Relaxed surfaces of Ca2Rh3Sb (R-3m)

Miller indices refer to the conventional cell with roughly a = 5.7 Å, c = 12.6 Å. A slab's termination, or an adsorbate's site, needn't be the most stable one. Unless it was free, the lattice is the bulk crystal's, which may come from another functional.

A (01-12) slab with Ca2Rh2Sb2 beyond the crystal's formula (Ca14Rh20Sb8), relaxed in r2SCAN:
42
Lattice="7.7169 0 0 0.4855 7.7016 0 0 0 28.4877" pbc="T T F"
Ca 5.139 2.75 7.756
Sb 0.465 3.538 8.439
Sb 4.638 7.46 8.442
Rh 2.397 1.816 8.601
Rh 6.236 5.425 8.604
Ca 7.459 0.269 9.19
Ca 3.286 4.719 9.518
Rh 4.438 1.528 10.394
Rh 6.395 3.374 10.397
Rh 0.645 5.317 10.469
Rh 2.853 7.389 10.467
Ca 1.556 2.41 11.321
Ca 5.694 6.303 11.332
Rh 6.409 1.387 12.279
Sb 4.572 3.347 12.322
Rh 2.769 5.275 12.348
Sb 0.968 7.188 12.305
Ca 3.497 0.404 13.298
Ca 7.585 4.229 13.283
Rh 0.728 1.279 14.244
Rh 2.762 3.192 14.228
Rh 4.83 5.13 14.244
Rh 6.897 7.067 14.26
Ca 5.676 2.154 15.189
Ca 2.075 6.03 15.205
Rh 6.89 4.985 16.14
Rh 2.765 1.171 16.209
Sb 0.974 3.071 16.183
Sb 5.087 6.913 16.165
Ca 7.618 0.148 17.167
Ca 3.965 3.957 17.156
Rh 6.806 2.87 18.021
Rh 1.297 4.943 18.019
Rh 4.735 1.031 18.094
Rh 3.264 6.886 18.091
Ca 6.373 5.541 18.97
Ca 1.714 2.289 19.298
Rh 6.776 0.742 19.887
Rh 3.423 4.834 19.884
Sb 5.021 2.8 20.046
Sb 1.477 6.721 20.049
Ca 4.52 7.51 20.732

A (01-12) slab with Ca2Sb2 beyond the crystal's formula (Ca14Rh18Sb8), relaxed in r2SCAN:
40
Lattice="5.6257 0 0 0 10.5645 0 0 0 28.4877" pbc="T T F"
Ca 0 3.649 7.853
Sb 2.813 2.242 8.396
Sb 2.813 7.581 8.535
Rh 2.813 4.991 8.603
Ca 0 0.301 9.242
Ca 0 6.44 9.502
Rh 1.41 3.399 10.392
Rh 4.216 3.399 10.392
Rh 1.476 8.66 10.531
Rh 4.15 8.66 10.531
Ca 2.813 0.686 11.299
Ca 2.813 5.942 11.384
Rh 0 1.903 12.21
Sb 0 4.59 12.278
Sb 0 9.883 12.344
Rh 0 7.229 12.371
Ca 2.813 3.161 13.251
Ca 2.813 8.474 13.367
Rh 1.406 0.434 14.244
Rh 4.219 0.434 14.244
Rh 1.406 5.716 14.244
Rh 4.219 5.716 14.244
Ca 0 2.958 15.121
Ca 0 8.271 15.236
Sb 2.813 1.55 16.143
Rh 2.813 4.203 16.117
Sb 2.813 6.842 16.21
Rh 2.813 9.529 16.278
Ca 0 5.49 17.103
Ca 0 0.182 17.189
Rh 1.337 2.773 17.957
Rh 4.289 2.773 17.957
Rh 1.403 8.033 18.096
Rh 4.223 8.033 18.096
Ca 2.813 4.992 18.985
Ca 2.813 0.567 19.246
Rh 0 6.441 19.885
Sb 0 3.852 19.952
Sb 0 9.19 20.092
Ca 2.813 7.784 20.635

A (01-12) slab with Ca2RhSb beyond the crystal's formula (Ca8Rh10Sb4), relaxed in r2SCAN:
22
Lattice="5.2822 0 0 0 5.6257 0 0 0 28.4877" pbc="T T F"
Ca 1.5 0 7.705
Sb 3.024 2.813 8.357
Rh 0.305 2.813 8.503
Ca 4.285 0 9.66
Rh 1.803 1.419 10.351
Rh 1.803 4.206 10.351
Ca 4.573 2.813 11.346
Sb 0.727 0 12.323
Rh 3.343 0 12.343
Ca 2.094 2.813 13.29
Rh 4.848 1.406 14.244
Rh 4.848 4.219 14.244
Ca 2.32 0 15.198
Rh 1.072 2.813 16.145
Sb 3.687 2.813 16.165
Ca 5.124 0 17.142
Rh 2.611 1.394 18.137
Rh 2.611 4.232 18.137
Ca 0.129 2.813 18.828
Rh 4.11 0 19.985
Sb 1.39 0 20.131
Ca 2.914 2.813 20.783

A (01-12) slab with Sb2 beyond the crystal's formula (Ca12Rh18Sb8), relaxed in r2SCAN:
38
Lattice="7.7169 0 0 0.4855 7.7016 0 0 0 26.5464" pbc="T T F"
Sb 4.49 7.562 7.501
Sb 0.436 3.636 7.585
Rh 2.222 1.764 7.767
Ca 7.315 0.495 8.241
Ca 3.627 4.306 8.246
Rh 4.428 1.499 9.463
Rh 6.475 3.361 9.512
Rh 0.816 5.29 9.517
Rh 2.827 7.241 9.468
Ca 5.709 6.245 10.308
Ca 1.606 2.403 10.423
Rh 6.421 1.394 11.29
Rh 2.796 5.231 11.296
Sb 0.96 7.198 11.342
Sb 4.57 3.35 11.368
Ca 3.52 0.371 12.283
Ca 7.59 4.237 12.333
Rh 6.857 7.071 13.235
Rh 0.728 1.279 13.273
Rh 2.802 3.188 13.311
Rh 4.83 5.13 13.273
Ca 2.069 6.023 14.213
Ca 5.653 2.187 14.264
Sb 0.982 3.062 15.204
Sb 5.089 6.91 15.178
Rh 2.753 1.164 15.256
Rh 6.864 5.029 15.25
Ca 7.567 0.156 16.124
Ca 3.95 4.015 16.238
Rh 1.126 4.969 17.029
Rh 3.184 6.898 17.034
Rh 4.746 1.059 17.083
Rh 6.832 3.019 17.078
Ca 1.859 2.063 18.306
Ca 6.032 5.954 18.3
Rh 6.951 0.794 18.78
Sb 5.169 2.698 19.045
Sb 1.506 6.623 18.962

A (01-12) slab with RhSb beyond the crystal's formula (Ca6Rh10Sb4), relaxed in r2SCAN:
20
Lattice="5.2822 0 0 0 5.6257 0 0 0 26.5464" pbc="T T F"
Sb 2.97 2.813 7.546
Rh 0.289 2.813 7.716
Ca 4.679 0 8.221
Rh 1.919 1.381 9.463
Rh 1.919 4.245 9.463
Ca 4.6 2.813 10.354
Rh 3.376 0 11.294
Sb 0.687 0 11.357
Ca 2.114 2.813 12.299
Rh 4.848 1.406 13.273
Rh 4.848 4.219 13.273
Ca 2.3 0 14.248
Sb 3.727 2.813 15.189
Rh 1.039 2.813 15.253
Ca 5.097 0 16.193
Rh 2.496 1.432 17.083
Rh 2.496 4.194 17.083
Ca 5.018 2.813 18.325
Rh 4.125 0 18.831
Sb 1.445 0 19.001

A (01-12) slab with Ca2Sb2 beyond the crystal's formula (Ca14Rh18Sb8), relaxed in r2SCAN:
40
Lattice="7.7169 0 0 0.4855 7.7016 0 0 0 28.4877" pbc="T T F"
Ca 5.145 2.575 7.852
Sb 4.603 7.448 8.443
Sb 0.452 3.525 8.469
Rh 2.414 1.82 8.607
Ca 7.536 0.24 9.207
Ca 3.203 4.72 9.501
Rh 4.411 1.526 10.437
Rh 6.449 3.36 10.426
Rh 0.664 5.272 10.509
Rh 2.864 7.37 10.493
Ca 5.708 6.277 11.317
Ca 1.585 2.396 11.356
Rh 6.432 1.405 12.25
Sb 4.564 3.357 12.31
Sb 0.972 7.195 12.307
Rh 2.754 5.255 12.36
Ca 3.515 0.398 13.299
Ca 7.577 4.225 13.308
Rh 0.728 1.279 14.244
Rh 4.83 5.13 14.244
Rh 6.88 7.079 14.237
Rh 2.779 3.181 14.251
Ca 5.659 2.16 15.188
Ca 2.082 6.035 15.179
Rh 6.905 5.005 16.128
Rh 2.742 1.153 16.238
Sb 0.97 3.064 16.18
Sb 5.095 6.902 16.178
Ca 7.589 0.163 17.131
Ca 3.951 3.983 17.17
Rh 6.796 2.89 17.995
Rh 1.278 4.988 17.979
Rh 4.763 1.032 18.05
Rh 3.21 6.899 18.062
Ca 6.456 5.54 18.986
Ca 1.638 2.318 19.281
Rh 6.76 0.738 19.88
Sb 5.056 2.811 20.045
Sb 1.49 6.734 20.019
Ca 4.514 7.685 20.636

A (01-12) slab with Ca2Rh2Sb2 beyond the crystal's formula (Ca8Rh11Sb5), relaxed in r2SCAN:
24
Lattice="5.2822 0 0 0 5.6257 0 0 0 30.3885" pbc="T T F"
Sb 5.018 0 7.555
Ca 1.481 2.813 8.269
Rh 4.257 1.411 9.527
Rh 4.257 4.215 9.527
Ca 1.665 0 10.347
Rh 0.391 2.813 11.311
Sb 2.98 2.813 11.363
Ca 4.418 0 12.303
Rh 1.835 1.388 13.256
Rh 1.835 4.238 13.256
Ca 4.6 2.813 14.221
Sb 0.709 0 15.194
Rh 3.35 0 15.194
Ca 2.101 2.813 16.167
Rh 4.866 1.388 17.132
Rh 4.866 4.238 17.132
Ca 2.282 0 18.086
Sb 3.721 2.813 19.025
Rh 1.028 2.813 19.078
Ca 5.036 0 20.042
Rh 2.444 1.411 20.861
Rh 2.444 4.215 20.861
Ca 5.22 2.813 22.12
Sb 1.683 0 22.834

A (01-12) slab with Ca4Rh2Sb4 beyond the crystal's formula (Ca12Rh14Sb8), relaxed in r2SCAN:
34
Lattice="7.7169 0 0 0.4855 7.7016 0 0 0 26.5464" pbc="T T F"
Sb 3.973 3.986 7.507
Ca 3.497 0.538 8.251
Ca 7.085 4.885 8.372
Sb 0.434 1.455 8.997
Rh 2.225 3.619 9.338
Rh 4.412 5.548 9.49
Rh 6.597 7.643 9.608
Ca 5.147 2.697 10.375
Ca 1.676 6.414 10.436
Rh 2.227 1.58 11.243
Rh 6.402 5.452 11.292
Sb 0.535 3.613 11.391
Sb 4.588 7.441 11.357
Ca 7.136 0.638 12.335
Ca 3.497 4.484 12.361
Rh 6.372 3.456 13.24
Rh 4.344 1.538 13.273
Rh 0.728 5.388 13.273
Rh 2.802 7.321 13.306
Ca 1.552 2.437 14.211
Ca 5.676 6.292 14.185
Sb 4.586 3.335 15.189
Sb 0.922 7.164 15.155
Rh 6.461 1.495 15.304
Rh 2.772 5.325 15.254
Ca 7.497 4.363 16.111
Ca 3.541 0.378 16.171
Rh 2.576 3.134 16.938
Rh 4.762 5.228 17.057
Rh 6.949 7.158 17.208
Sb 0.537 1.62 17.549
Ca 2.088 5.892 18.175
Ca 5.191 2.537 18.296
Sb 5.2 6.79 19.039

A (01-12) slab with Ca4Sb2 beyond the crystal's formula (Ca16Rh18Sb8), relaxed in r2SCAN:
42
Lattice="5.6257 0 0 0 10.5645 0 0 0 30.3885" pbc="T T F"
Sb 0 0.2 7.416
Ca 2.813 2.181 7.552
Ca 2.813 9.447 8.476
Rh 1.339 1.119 9.541
Rh 4.286 1.119 9.541
Ca 0 3.636 10.37
Ca 0 9.126 10.528
Sb 2.813 7.524 11.207
Sb 2.813 2.309 11.345
Rh 2.813 4.964 11.394
Rh 2.813 10.209 11.367
Ca 0 0.998 12.436
Ca 0 6.206 12.448
Rh 1.41 8.73 13.233
Rh 4.216 8.73 13.233
Rh 1.416 3.481 13.265
Rh 4.21 3.481 13.265
Ca 2.813 0.683 14.236
Ca 2.813 5.994 14.216
Rh 0 1.935 15.196
Sb 0 4.573 15.194
Rh 0 7.21 15.192
Sb 0 9.855 15.194
Ca 2.813 3.152 16.172
Ca 2.813 8.462 16.152
Rh 1.416 5.664 17.123
Rh 4.21 5.664 17.123
Rh 1.41 0.415 17.155
Rh 4.216 0.415 17.155
Ca 0 2.94 17.941
Ca 0 8.147 17.952
Rh 2.813 4.182 18.994
Sb 2.813 6.837 19.044
Rh 2.813 9.501 19.022
Sb 2.813 1.622 19.181
Ca 0 0.02 19.86
Ca 0 5.509 20.019
Rh 1.339 8.027 20.848
Rh 4.286 8.027 20.848
Ca 2.813 10.263 21.912
Ca 2.813 6.965 22.837
Sb 0 8.946 22.972
